Relaxed structures: P21/m Ta2Se3(10-1) on P213 RuGe(110)

2 cells of Ta2Se3(10-1) on 2 of RuGe(110), with [010] along [1-10]; the film is strained by +0.3% and −2.3% in the plane and +1.2% along its normal. The learned potential PET-MAD placed the film on the substrate, for up to three pairs of terminations. DFT then relaxed up to 6 Å on each side of the interface, with the rest of the substrate held and the rest of the film rigid, and the same atoms of each slab alone.

The interface (56 Ge, 56 Ru, 24 Se and 16 Ta atoms), relaxed in r2SCAN+rVV10:
152
Lattice="0 6.8488 0 -9.6857 0 0 0 0 48" pbc="T T F"
Ge -7.942 0.163 6.673
Ge -3.099 0.163 6.673
Ru -5.469 0.81 7.303
Ru -0.626 0.81 7.303
Ge -9.012 2.879 7.285
Ge -4.169 2.879 7.285
Ru -6.639 3.296 8.065
Ru -1.796 3.296 8.065
Ru -8.964 5.174 8.133
Ru -4.121 5.174 8.133
Ge -6.458 5.678 8.673
Ge -1.615 5.678 8.673
Ru -7.86 0.894 9.012
Ru -3.018 0.894 9.012
Ge -5.602 1.656 9.578
Ge -0.759 1.656 9.578
Ge -8.05 3.453 10.032
Ge -3.208 3.453 10.032
Ru -5.492 4.269 10.63
Ru -0.65 4.269 10.63
Ge -8.892 6.213 10.637
Ge -4.049 6.213 10.637
Ru -9.051 1.712 11.548
Ru -4.208 1.712 11.548
Ru -6.647 6.841 11.498
Ru -1.805 6.841 11.498
Ge -6.472 2.304 12.357
Ge -1.629 2.304 12.357
Ru -7.885 4.303 12.357
Ru -3.042 4.303 12.357
Ge -5.635 5.137 12.95
Ge -0.792 5.137 12.95
Ge -8.056 0 13.477
Ge -3.213 0 13.477
Ru -5.464 0.834 14.07
Ru -0.621 0.834 14.07
Ge -8.894 2.832 14.07
Ge -4.051 2.832 14.07
Ru -6.643 3.424 14.904
Ru -1.8 3.424 14.904
Ru -9.065 5.137 14.948
Ru -4.222 5.137 14.948
Ru -7.885 0.878 15.782
Ru -3.042 0.878 15.782
Ge -6.472 5.729 15.782
Ge -1.629 5.729 15.782
Ge -5.635 1.712 16.374
Ge -0.792 1.712 16.374
Ge -8.056 3.424 16.902
Ge -3.213 3.424 16.902
Ru -5.464 4.258 17.494
Ru -0.621 4.258 17.494
Ge -8.894 6.257 17.494
Ge -4.051 6.257 17.494
Ru -6.643 0 18.328
Ru -1.8 0 18.328
Ru -9.065 1.712 18.372
Ru -4.222 1.712 18.372
Ge -6.472 2.304 19.206
Ge -1.629 2.304 19.206
Ru -7.885 4.303 19.206
Ru -3.042 4.303 19.206
Ge -5.635 5.137 19.798
Ge -0.792 5.137 19.798
Ge -8.056 0 20.326
Ge -3.213 0 20.326
Ru -5.464 0.834 20.918
Ru -0.621 0.834 20.918
Ge -8.894 2.832 20.918
Ge -4.051 2.832 20.918
Ru -6.643 3.424 21.752
Ru -1.8 3.424 21.752
Ru -9.065 5.137 21.797
Ru -4.222 5.137 21.797
Ru -7.885 0.878 22.631
Ru -3.042 0.878 22.631
Ge -6.472 5.729 22.631
Ge -1.629 5.729 22.631
Ge -5.635 1.712 23.223
Ge -0.792 1.712 23.223
Ge -8.056 3.424 23.751
Ge -3.213 3.424 23.751
Ru -5.464 4.258 24.343
Ru -0.621 4.258 24.343
Ge -8.894 6.257 24.343
Ge -4.051 6.257 24.343
Ru -1.791 0.001 25.148
Ru -6.633 0.009 25.175
Ru -9.058 1.712 25.204
Ru -4.214 1.713 25.189
Ru -7.916 4.319 26.048
Ru -3.051 4.307 26.018
Ge -6.445 2.348 26.08
Ge -1.614 2.338 26.052
Ge -5.605 5.11 26.658
Ge -0.729 5.094 26.669
Ge -3.175 0.023 27.141
Ge -8.023 6.847 27.166
Ru -5.382 0.827 27.709
Ru -0.618 0.75 27.675
Ge -8.814 2.878 27.962
Ge -4.002 2.86 27.967
Ru -1.679 3.379 28.431
Ru -6.474 3.439 28.462
Ru -4.17 5.218 28.625
Ru -8.981 5.206 28.759
Ge -1.706 5.646 29.212
Ru -7.833 0.97 29.363
Ge -6.476 5.726 29.419
Ru -3.031 0.825 29.6
Ge -0.75 1.723 29.855
Ge -5.546 1.754 30.004
Se -9.143 5.123 31.66
Se -2.497 0.045 31.937
Se -8.905 1.66 31.916
Se -2.526 3.429 31.87
Se -6.189 3.49 32.334
Se -6.173 6.776 32.34
Ta -4.355 1.697 32.633
Ta -4.327 5.119 32.757
Ta -1.23 1.834 33.525
Ta -1.244 5.035 33.481
Ta -8.466 3.602 33.652
Ta -8.42 6.598 33.665
Ta -5.347 3.427 34.784
Ta -5.333 6.816 34.796
Se -3.499 1.718 35.071
Se -3.472 5.111 35.156
Se -0.679 0.001 35.252
Se -7.297 1.683 35.428
Se -0.628 3.437 35.374
Se -7.271 5.116 35.56
Se -5.191 3.408 37.82
Se -5.191 6.832 37.82
Se -2.169 1.695 37.942
Se -2.169 5.12 37.942
Se -9.025 3.407 38.139
Se -9.025 6.831 38.139
Ta -7.131 1.693 38.486
Ta -7.131 5.117 38.486
Ta -4.049 1.695 39.631
Ta -4.049 5.119 39.631
Ta -1.613 3.407 39.732
Ta -1.613 6.831 39.732
Ta -8.188 3.413 40.506
Ta -8.188 6.837 40.506
Se -6.379 1.698 41.044
Se -6.379 5.123 41.044
Se -0.314 1.697 41.359
Se -0.314 5.121 41.359
Se -3.474 3.411 41.463
Se -3.474 6.835 41.463

The strained slab of P21/m Ta2Se3(10-1) alone (24 Se and 16 Ta atoms), relaxed in r2SCAN+rVV10:
40
Lattice="0 6.8488 0 -9.6857 0 0 0 0 23.04" pbc="T T F"
Se -2.538 3.363 6.721
Se -9.126 5.078 6.652
Se -2.532 6.804 6.739
Se -9.053 1.655 6.871
Se -6.168 3.385 7.149
Se -6.161 6.779 7.147
Ta -4.349 1.661 7.66
Ta -4.337 5.078 7.664
Ta -1.329 1.69 8.425
Ta -1.259 5.069 8.396
Ta -8.466 3.526 8.583
Ta -8.446 6.62 8.579
Ta -5.374 3.381 9.672
Ta -5.374 6.783 9.671
Se -3.533 1.659 10.054
Se -3.507 5.082 10.053
Se -0.692 3.379 10.215
Se -0.69 6.797 10.182
Se -7.311 1.656 10.372
Se -7.296 5.081 10.443
Se -5.207 3.371 12.727
Se -5.207 6.795 12.727
Se -2.185 1.658 12.849
Se -2.185 5.082 12.849
Se -9.042 3.369 13.046
Se -9.042 6.794 13.046
Ta -7.148 1.656 13.393
Ta -7.148 5.08 13.393
Ta -4.065 1.657 14.538
Ta -4.065 5.082 14.538
Ta -1.629 3.369 14.639
Ta -1.629 6.794 14.639
Ta -8.205 3.376 15.413
Ta -8.205 6.8 15.413
Se -6.396 1.661 15.951
Se -6.396 5.085 15.951
Se -0.33 1.659 16.266
Se -0.33 5.084 16.266
Se -3.49 3.373 16.37
Se -3.49 6.798 16.37
